Relaxed structures from a DFT study of interstitial Al at the 30° Shockley partial in Si (Fd-3m)

They can include metastable forms and reference structures, such as a clean host or a free molecule. Learned potentials proposed many of the starting structures, and made any amorphous part.

The defect in the perfect supercell (AlSi576, charge -1), relaxed in r2SCAN:
577
Lattice="20.0042 -18.8602 0 20.0042 18.8602 0 0 0 15.3993" pbc="T T T"
Si 20.002 -16.502 0
Si 22.225 -15.718 0.001
Si 15.558 -13.356 0
Si 22.222 -13.361 0.002
Si 17.78 -12.572 0
Si 24.443 -12.576 0.004
Si 11.113 -10.214 -0.001
Si 17.778 -10.215 0.001
Si 24.426 -10.218 0.008
Si 13.335 -9.429 0
Si 20 -9.43 0.002
Si 26.64 -9.427 0.021
Si 13.336 -7.071 0
Si 20.002 -7.073 0.001
Si 26.66 -7.071 0.001
Si 8.891 -6.285 -0.001
Si 15.559 -6.287 0.001
Si 22.223 -6.286 0.002
Si 28.878 -6.278 0.013
Si 8.891 -3.928 0
Si 15.559 -3.93 0.001
Si 22.225 -3.929 0.001
Si 35.564 -3.921 0
Si 4.445 -3.143 -0.001
Si 11.114 -3.143 0.001
Si 17.782 -3.145 0.001
Si 24.447 -3.142 0
Si 31.102 -3.114 0.019
Si 4.444 -0.787 0
Si 11.114 -0.786 0.002
Si 17.783 -0.788 0.001
Si 24.448 -0.785 -0.001
Si 31.111 -0.763 0.005
Si 37.786 -0.782 -0.002
Si 0 0.001 -0.001
Si 6.667 -0.002 0.001
Si 13.337 -0.002 0.002
Si 20.005 -0.002 0
Si 26.67 0.003 -0.001
Si 33.34 0.006 -0.001
Si 6.665 2.356 0.002
Si 13.338 2.355 0.003
Si 20.006 2.356 -0.001
Si 33.34 2.364 -0.001
Si 8.889 3.139 0.002
Si 15.562 3.137 0.002
Si 22.228 3.143 -0.002
Si 28.893 3.148 -0.001
Si 35.563 3.147 -0.001
Si 8.882 5.496 0.005
Si 15.568 5.494 0.004
Si 11.112 6.266 0.005
Si 17.787 6.283 0
Si 31.117 6.289 -0.001
Si 11.098 8.623 0.026
Si 17.791 8.639 0.001
Si 13.351 11.807 0.024
Si 26.673 11.789 -0.002
Si 15.578 12.582 -0.001
Si 13.394 9.387 0.096
Si 18.892 -15.717 1.925
Si 18.89 -13.359 1.926
Si 25.557 -13.361 1.927
Si 14.447 -12.572 1.924
Si 21.112 -12.574 1.927
Si 14.446 -10.214 1.925
Si 21.105 -10.217 1.929
Si 27.773 -10.22 1.928
Si 10.003 -9.428 1.923
Si 16.668 -9.43 1.926
Si 23.323 -9.43 1.933
Si 29.992 -9.426 1.94
Si 10.003 -7.071 1.924
Si 16.669 -7.072 1.926
Si 23.332 -7.072 1.927
Si 30 -7.069 1.928
Si 12.225 -6.286 1.925
Si 18.892 -6.288 1.926
Si 25.553 -6.285 1.928
Si 32.219 -6.277 1.939
Si 5.557 -3.929 1.924
Si 12.226 -3.929 1.926
Si 18.893 -3.931 1.925
Si 25.556 -3.927 1.925
Si 32.228 -3.919 1.925
Si 7.78 -3.143 1.925
Si 14.448 -3.145 1.926
Si 21.114 -3.144 1.926
Si 27.778 -3.139 1.926
Si 34.451 -3.139 1.924
Si 1.111 -0.786 1.924
Si 7.78 -0.786 1.926
Si 14.449 -0.788 1.926
Si 21.115 -0.787 1.924
Si 27.78 -0.781 1.924
Si 34.45 -0.781 1.924
Si 3.334 -0.001 1.925
Si 10.003 -0.002 1.927
Si 16.672 -0.005 1.926
Si 23.337 0.001 1.924
Si 30 0.014 1.93
Si 36.674 0.002 1.923
Si 3.333 2.357 1.926
Si 10.003 2.356 1.928
Si 16.674 2.352 1.926
Si 23.339 2.358 1.923
Si 30.003 2.368 1.926
Si 36.673 2.359 1.924
Si 5.556 3.142 1.927
Si 12.227 3.138 1.928
Si 18.895 3.141 1.925
Si 25.56 3.146 1.923
Si 32.228 3.148 1.924
Si 12.227 5.496 1.933
Si 18.897 5.498 1.925
Si 25.561 5.503 1.922
Si 32.228 5.504 1.924
Si 7.774 6.284 1.929
Si 14.458 6.253 1.938
Si 21.119 6.286 1.923
Si 27.783 6.29 1.923
Si 21.121 8.644 1.923
Si 27.785 8.647 1.922
Si 16.705 9.432 1.936
Si 23.342 9.431 1.922
Si 16.675 11.788 1.929
Si 23.34 11.788 1.922
Si 18.898 12.574 1.923
Si 25.562 12.574 1.923
Si 18.893 14.932 1.923
Si 21.117 15.717 1.923
Si 14.511 8.601 2.02
Si 20.003 -16.502 3.85
Si 15.557 -13.358 3.85
Si 11.113 -10.213 3.849
Si 13.334 -9.428 3.849
Si 8.891 -6.286 3.849
Si 8.891 -3.928 3.85
Si 28.892 -3.926 3.849
Si 35.564 -3.927 3.848
Si 4.446 -3.143 3.849
Si 31.113 -3.139 3.849
Si 4.446 -0.785 3.85
Si 17.784 -0.792 3.849
Si 24.448 -0.785 3.849
Si 31.116 -0.78 3.848
Si 37.785 -0.785 3.848
Si -0.001 0 3.849
Si 20.005 -0.002 3.849
Si 26.669 0.003 3.849
Si 33.338 0.003 3.848
Si 20.007 2.355 3.849
Si 26.671 2.36 3.848
Si 33.339 2.361 3.849
Si 22.229 3.143 3.848
Si 35.561 3.145 3.849
Si 22.231 5.5 3.847
Si 28.893 5.507 3.849
Si 24.451 6.288 3.847
Si 31.116 6.29 3.849
Si 24.455 8.645 3.846
Si 26.675 9.433 3.847
Si 20.009 11.787 3.849
Si 26.674 11.79 3.848
Si 15.561 12.575 3.849
Si 22.23 12.574 3.848
Si 22.228 14.932 3.848
Si 17.782 15.718 3.847
Si 22.225 -15.717 3.85
Si 22.224 -13.36 3.851
Si 17.779 -12.573 3.85
Si 24.447 -12.573 3.852
Si 17.776 -10.215 3.852
Si 24.443 -10.216 3.852
Si 19.997 -9.43 3.853
Si 26.666 -9.429 3.853
Si 13.335 -7.071 3.85
Si 20.001 -7.073 3.852
Si 26.668 -7.072 3.851
Si 15.558 -6.287 3.851
Si 22.223 -6.286 3.852
Si 28.889 -6.283 3.852
Si 15.559 -3.93 3.851
Si 22.224 -3.929 3.851
Si 11.114 -3.144 3.851
Si 17.782 -3.147 3.85
Si 24.447 -3.142 3.85
Si 11.114 -0.787 3.851
Si 6.668 0 3.851
Si 13.338 -0.004 3.852
Si 6.667 2.357 3.851
Si 13.339 2.353 3.853
Si 8.891 3.142 3.852
Si 15.565 3.128 3.856
Si 28.891 3.151 3.85
Si 8.889 5.499 3.852
Si 15.571 5.482 3.861
Si 11.112 6.283 3.853
Si 17.789 6.282 3.85
Si 11.114 8.639 3.854
Si 17.803 8.64 3.858
Si 13.332 9.432 3.87
Si 20.02 9.43 3.852
Si 13.341 11.788 3.852
Si 18.892 -15.717 5.774
Si 18.891 -13.359 5.775
Si 25.559 -13.36 5.776
Si 14.446 -12.572 5.774
Si 21.113 -12.574 5.776
Si 14.444 -10.215 5.774
Si 21.111 -10.216 5.776
Si 27.78 -10.217 5.775
Si 10.003 -9.428 5.774
Si 16.665 -9.43 5.775
Si 23.333 -9.43 5.776
Si 30.002 -9.428 5.775
Si 10.003 -7.071 5.774
Si 16.668 -7.073 5.776
Si 23.335 -7.072 5.776
Si 30.004 -7.071 5.774
Si 12.225 -6.287 5.775
Si 18.89 -6.288 5.776
Si 25.556 -6.285 5.775
Si 32.225 -6.283 5.772
Si 5.558 -3.928 5.774
Si 12.225 -3.93 5.775
Si 18.892 -3.931 5.776
Si 25.558 -3.928 5.774
Si 32.228 -3.925 5.772
Si 7.781 -3.143 5.775
Si 14.448 -3.146 5.776
Si 21.114 -3.144 5.775
Si 27.779 -3.14 5.773
Si 34.451 -3.141 5.772
Si 1.111 -0.786 5.773
Si 7.78 -0.786 5.775
Si 14.449 -0.789 5.776
Si 21.115 -0.786 5.774
Si 27.781 -0.783 5.773
Si 34.451 -0.783 5.772
Si 3.334 0 5.774
Si 10.003 -0.001 5.776
Si 16.674 -0.012 5.775
Si 23.336 0.001 5.774
Si 30.003 0.005 5.772
Si 36.674 0.001 5.773
Si 16.678 2.342 5.775
Si 3.333 2.357 5.775
Si 10.003 2.356 5.776
Si 23.338 2.358 5.773
Si 30.004 2.362 5.772
Si 36.673 2.359 5.774
Si 5.556 3.143 5.776
Si 12.226 3.139 5.777
Si 18.896 3.139 5.774
Si 25.56 3.146 5.773
Si 32.227 3.146 5.773
Si 12.226 5.497 5.776
Si 18.9 5.496 5.773
Si 25.561 5.503 5.772
Si 32.227 5.503 5.773
Si 7.777 6.286 5.776
Si 14.449 6.28 5.775
Si 21.122 6.286 5.773
Si 27.783 6.292 5.773
Si 14.456 8.639 5.773
Si 21.132 8.643 5.772
Si 27.784 8.649 5.773
Si 16.677 9.431 5.772
Si 23.35 9.431 5.772
Si 16.674 11.789 5.771
Si 23.342 11.789 5.772
Si 18.897 12.574 5.772
Si 25.564 12.575 5.773
Si 18.894 14.932 5.772
Si 21.117 15.717 5.772
Si 20.003 -16.502 7.699
Si 22.226 -15.717 7.7
Si 15.557 -13.358 7.699
Si 22.224 -13.359 7.7
Si 17.779 -12.573 7.699
Si 24.447 -12.573 7.7
Si 11.113 -10.213 7.699
Si 17.776 -10.215 7.699
Si 24.443 -10.216 7.7
Si 13.334 -9.429 7.7
Si 19.997 -9.43 7.698
Si 26.667 -9.428 7.698
Si 13.335 -7.072 7.7
Si 20 -7.073 7.7
Si 26.669 -7.072 7.699
Si 8.892 -6.286 7.699
Si 15.558 -6.287 7.701
Si 22.223 -6.286 7.7
Si 28.89 -6.283 7.695
Si 8.891 -3.928 7.7
Si 15.558 -3.93 7.701
Si 22.225 -3.929 7.7
Si 28.892 -3.926 7.697
Si 35.564 -3.927 7.696
Si 4.446 -3.142 7.698
Si 11.114 -3.144 7.7
Si 17.782 -3.147 7.702
Si 24.447 -3.142 7.698
Si 31.114 -3.138 7.695
Si 4.446 -0.785 7.699
Si 11.114 -0.787 7.701
Si 17.784 -0.791 7.702
Si 24.448 -0.785 7.698
Si 31.116 -0.78 7.696
Si 37.786 -0.784 7.697
Si 0 0.001 7.698
Si 6.668 0 7.7
Si 13.337 -0.003 7.701
Si 20.005 -0.002 7.7
Si 26.669 0.003 7.697
Si 33.339 0.003 7.696
Si 6.667 2.357 7.7
Si 13.338 2.353 7.7
Si 20.007 2.355 7.699
Si 26.671 2.361 7.697
Si 33.339 2.361 7.697
Si 8.89 3.142 7.701
Si 15.565 3.128 7.695
Si 22.229 3.142 7.699
Si 35.561 3.145 7.698
Si 28.892 3.15 7.695
Si 8.889 5.499 7.7
Si 15.571 5.482 7.689
Si 22.231 5.5 7.698
Si 28.894 5.507 7.697
Si 11.113 6.284 7.699
Si 17.789 6.282 7.696
Si 24.452 6.288 7.698
Si 31.116 6.29 7.698
Si 11.114 8.639 7.696
Si 17.803 8.64 7.687
Si 24.456 8.645 7.699
Si 13.333 9.432 7.676
Si 20.02 9.43 7.691
Si 26.675 9.433 7.699
Si 13.342 11.788 7.694
Si 20.01 11.787 7.694
Si 26.674 11.79 7.699
Si 15.562 12.576 7.694
Si 22.23 12.575 7.696
Si 22.229 14.932 7.697
Si 17.782 15.718 7.696
Si 14.511 8.6 9.527
Si 18.892 -15.716 9.623
Si 18.89 -13.359 9.624
Si 25.557 -13.361 9.624
Si 14.447 -12.571 9.623
Si 21.112 -12.574 9.624
Si 14.446 -10.214 9.624
Si 21.105 -10.217 9.622
Si 27.774 -10.219 9.623
Si 10.003 -9.429 9.624
Si 16.668 -9.43 9.625
Si 23.323 -9.429 9.619
Si 29.992 -9.424 9.608
Si 10.003 -7.071 9.624
Si 16.669 -7.073 9.626
Si 23.333 -7.072 9.624
Si 30.001 -7.067 9.619
Si 12.225 -6.287 9.625
Si 18.891 -6.288 9.626
Si 25.554 -6.284 9.621
Si 32.221 -6.275 9.607
Si 5.557 -3.929 9.623
Si 12.226 -3.929 9.625
Si 18.893 -3.931 9.626
Si 25.557 -3.926 9.623
Si 32.228 -3.917 9.62
Si 7.78 -3.144 9.624
Si 14.448 -3.145 9.626
Si 21.114 -3.144 9.625
Si 27.779 -3.138 9.62
Si 34.452 -3.138 9.619
Si 1.111 -0.786 9.623
Si 7.78 -0.786 9.625
Si 14.449 -0.787 9.626
Si 21.115 -0.786 9.624
Si 27.78 -0.78 9.621
Si 34.451 -0.781 9.621
Si 3.334 0 9.624
Si 10.003 -0.002 9.626
Si 16.671 -0.004 9.626
Si 23.337 0.001 9.623
Si 30 0.014 9.615
Si 36.675 0.002 9.621
Si 3.333 2.357 9.625
Si 10.003 2.356 9.625
Si 16.673 2.353 9.624
Si 23.339 2.358 9.623
Si 30.003 2.368 9.619
Si 36.673 2.36 9.623
Si 5.555 3.142 9.625
Si 12.226 3.139 9.626
Si 18.895 3.141 9.624
Si 25.56 3.145 9.623
Si 32.228 3.147 9.621
Si 12.226 5.497 9.62
Si 18.897 5.498 9.622
Si 25.562 5.503 9.623
Si 32.228 5.504 9.623
Si 7.775 6.285 9.624
Si 14.457 6.253 9.612
Si 21.119 6.286 9.622
Si 27.784 6.29 9.623
Si 21.121 8.644 9.621
Si 27.785 8.647 9.624
Si 16.705 9.433 9.61
Si 23.343 9.431 9.622
Si 16.676 11.788 9.615
Si 23.34 11.788 9.622
Si 18.899 12.574 9.62
Si 25.563 12.574 9.623
Si 18.894 14.932 9.621
Si 21.117 15.717 9.622
Si 20.003 -16.502 11.548
Si 22.225 -15.718 11.549
Si 15.558 -13.356 11.548
Si 22.221 -13.361 11.549
Si 17.78 -12.572 11.549
Si 24.444 -12.575 11.549
Si 11.114 -10.214 11.549
Si 17.778 -10.215 11.55
Si 24.425 -10.218 11.543
Si 13.335 -9.429 11.549
Si 20 -9.43 11.55
Si 26.639 -9.427 11.529
Si 26.66 -7.071 11.549
Si 8.891 -6.286 11.549
Si 22.224 -6.286 11.549
Si 28.88 -6.275 11.534
Si 8.891 -3.928 11.55
Si 22.225 -3.929 11.549
Si 28.89 -3.918 11.548
Si 35.565 -3.92 11.543
Si 4.445 -3.143 11.548
Si 24.447 -3.142 11.548
Si 31.104 -3.114 11.527
Si 4.444 -0.786 11.549
Si 24.448 -0.785 11.548
Si 31.112 -0.763 11.54
Si 37.786 -0.783 11.547
Si 0 0 11.548
Si 6.668 -0.001 11.55
Si 20.005 -0.001 11.549
Si 26.67 0.003 11.547
Si 33.34 0.007 11.545
Si 20.006 2.356 11.549
Si 26.672 2.36 11.547
Si 33.34 2.364 11.547
Si 15.561 3.137 11.55
Si 22.228 3.143 11.548
Si 28.893 3.148 11.547
Si 35.563 3.147 11.547
Si 8.883 5.497 11.548
Si 15.568 5.494 11.546
Si 22.229 5.5 11.547
Si 28.895 5.505 11.548
Si 11.112 6.267 11.549
Si 17.788 6.283 11.547
Si 24.451 6.288 11.547
Si 31.117 6.289 11.548
Si 11.097 8.624 11.525
Si 17.792 8.639 11.543
Si 24.452 8.645 11.547
Si 13.396 9.39 11.45
Si 20.011 9.43 11.545
Si 26.673 9.432 11.548
Si 13.352 11.809 11.521
Si 20.008 11.787 11.545
Si 26.673 11.789 11.548
Si 15.577 12.582 11.541
Si 22.229 12.574 11.546
Si 22.227 14.931 11.547
Si 17.784 15.72 11.546
Si 13.336 -7.071 11.55
Si 20.002 -7.073 11.55
Si 15.558 -6.287 11.55
Si 15.559 -3.93 11.551
Si 11.114 -3.144 11.55
Si 17.782 -3.145 11.55
Si 11.114 -0.786 11.55
Si 17.783 -0.788 11.55
Si 13.337 -0.002 11.551
Si 6.665 2.356 11.55
Si 13.337 2.355 11.55
Si 8.89 3.139 11.551
Si 18.896 -15.713 13.474
Si 18.893 -13.356 13.474
Si 25.543 -13.374 13.476
Si 14.447 -12.572 13.474
Si 21.114 -12.572 13.475
Si 27.657 -10.259 13.474
Si 14.447 -10.215 13.474
Si 21.11 -10.215 13.475
Si 29.882 -9.468 13.477
Si 10.003 -9.429 13.473
Si 16.668 -9.43 13.475
Si 23.33 -9.428 13.475
Si 10.003 -7.071 13.474
Si 16.67 -7.072 13.475
Si 23.332 -7.071 13.475
Si 29.971 -7.048 13.474
Si 12.225 -6.286 13.475
Si 18.892 -6.287 13.475
Si 25.553 -6.283 13.475
Si 32.224 -6.162 13.471
Si 5.557 -3.929 13.473
Si 12.226 -3.929 13.475
Si 18.893 -3.93 13.475
Si 25.556 -3.926 13.474
Si 32.227 -3.799 13.473
Si 7.78 -3.143 13.474
Si 14.448 -3.144 13.475
Si 21.114 -3.143 13.475
Si 27.777 -3.137 13.473
Si 34.475 -3.116 13.471
Si 1.109 -0.788 13.473
Si 7.78 -0.786 13.475
Si 14.449 -0.787 13.476
Si 21.115 -0.786 13.474
Si 27.78 -0.78 13.473
Si 34.458 -0.764 13.472
Si 3.331 -0.005 13.474
Si 10.003 -0.002 13.476
Si 16.671 -0.003 13.475
Si 23.337 0.001 13.473
Si 30.002 0.008 13.472
Si 36.681 0.011 13.472
Si 3.327 2.351 13.475
Si 10.002 2.356 13.476
Si 16.673 2.354 13.475
Si 23.338 2.358 13.473
Si 30.004 2.364 13.472
Si 36.677 2.366 13.473
Si 5.548 3.132 13.475
Si 12.226 3.137 13.476
Si 18.895 3.141 13.474
Si 25.56 3.145 13.473
Si 32.228 3.146 13.473
Si 12.225 5.494 13.476
Si 18.896 5.499 13.473
Si 25.561 5.503 13.472
Si 32.228 5.504 13.473
Si 7.761 6.255 13.476
Si 14.452 6.265 13.475
Si 21.118 6.287 13.472
Si 27.783 6.29 13.472
Si 14.477 8.622 13.473
Si 21.119 8.644 13.471
Si 27.784 8.647 13.473
Si 16.691 9.432 13.47
Si 23.341 9.431 13.472
Al 12.219 10.214 13.472
Si 16.675 11.79 13.47
Si 23.34 11.788 13.472
Si 18.898 12.574 13.47
Si 25.562 12.574 13.473
Si 18.892 14.931 13.472
Si 21.116 15.715 13.472
Si 28.889 -3.92 15.398
Si 26.671 2.36 15.397
Si 22.229 5.501 15.397
Si 28.894 5.505 15.397
Si 24.451 6.288 15.397
Si 24.452 8.645 15.397
Si 20.011 9.43 15.397
Si 26.673 9.432 15.397
Si 20.006 11.787 15.396
Si 22.228 12.574 15.397
Si 22.227 14.931 15.398
Si 17.784 15.719 15.396
